Relaxed structures: P213 RhSi(110) on Fd-3m Si(110)

2 cells of RhSi(110) on 3 of Si(110), with [1-10] along [1-1-2]; the film is strained by +0.5% and +0.5% in the plane and −0.2% along its normal. The learned potential PET-MAD placed the film on the substrate, for up to three pairs of terminations. DFT then relaxed up to 6 Å on each side of the interface, with the rest of the substrate held and the rest of the film rigid, and the same atoms of each slab alone.

The strained slab of P213 RhSi(110) alone (32 Rh and 32 Si atoms), relaxed in r2SCAN+rVV10:
64
Lattice="3.8403 5.431 0 -7.6806 5.431 0 0 0 25.6" pbc="T T F"
Si 1.615 2.493 6.587
Si -2.225 5.208 6.587
Rh 0.042 4.328 7.12
Si 2.32 5.225 7.14
Rh -3.799 7.043 7.12
Si -1.52 7.94 7.14
Rh 0.656 7.026 7.796
Rh -3.184 9.742 7.796
Rh -0.182 1.605 7.983
Rh -4.023 4.32 7.983
Si -1.747 3.376 8.503
Si -5.587 6.091 8.504
Rh 2.078 3.208 8.805
Rh -1.762 5.922 8.805
Si 0.543 5.157 9.304
Si -3.297 7.872 9.304
Si 3.438 5.185 9.724
Si -0.402 7.901 9.724
Rh -1.892 1.606 10.347
Rh -5.732 4.321 10.347
Si 0.436 2.442 10.351
Si -3.405 5.157 10.351
Rh -1.127 4.324 10.998
Rh -4.967 7.039 10.997
Rh 1.754 4.325 11.368
Rh -2.086 7.041 11.367
Rh 0.216 0.534 11.976
Rh -3.624 3.249 11.976
Si 0.205 6.156 11.974
Si -3.635 8.871 11.974
Si -1.351 2.43 12.582
Si -5.191 5.146 12.582
Si 1.528 2.428 13.023
Si -2.312 5.143 13.023
Rh 0 4.307 13.627
Si 2.385 5.155 13.629
Rh -3.84 7.022 13.627
Si -1.456 7.87 13.629
Rh 0.789 7.022 14.225
Rh -3.051 9.738 14.225
Rh -0.168 1.591 14.602
Rh -4.009 4.307 14.602
Rh 2.134 3.224 15.242
Rh -1.706 5.94 15.242
Si -1.718 3.462 15.251
Si -5.559 6.178 15.251
Si 0.532 5.145 15.86
Si -3.309 7.861 15.86
Si 3.425 5.184 16.28
Si -0.416 7.9 16.28
Rh -1.906 1.659 16.794
Rh -5.746 4.375 16.794
Si 0.491 2.485 17.082
Si -3.349 5.201 17.082
Rh -1.151 4.324 17.61
Rh -4.992 7.04 17.61
Rh 1.695 4.429 17.795
Rh -2.145 7.144 17.795
Si 0.12 6.201 18.381
Si -3.72 8.916 18.381
Rh 0.209 0.474 18.475
Rh -3.632 3.189 18.475
Si -1.369 2.348 19
Si -5.21 5.064 19
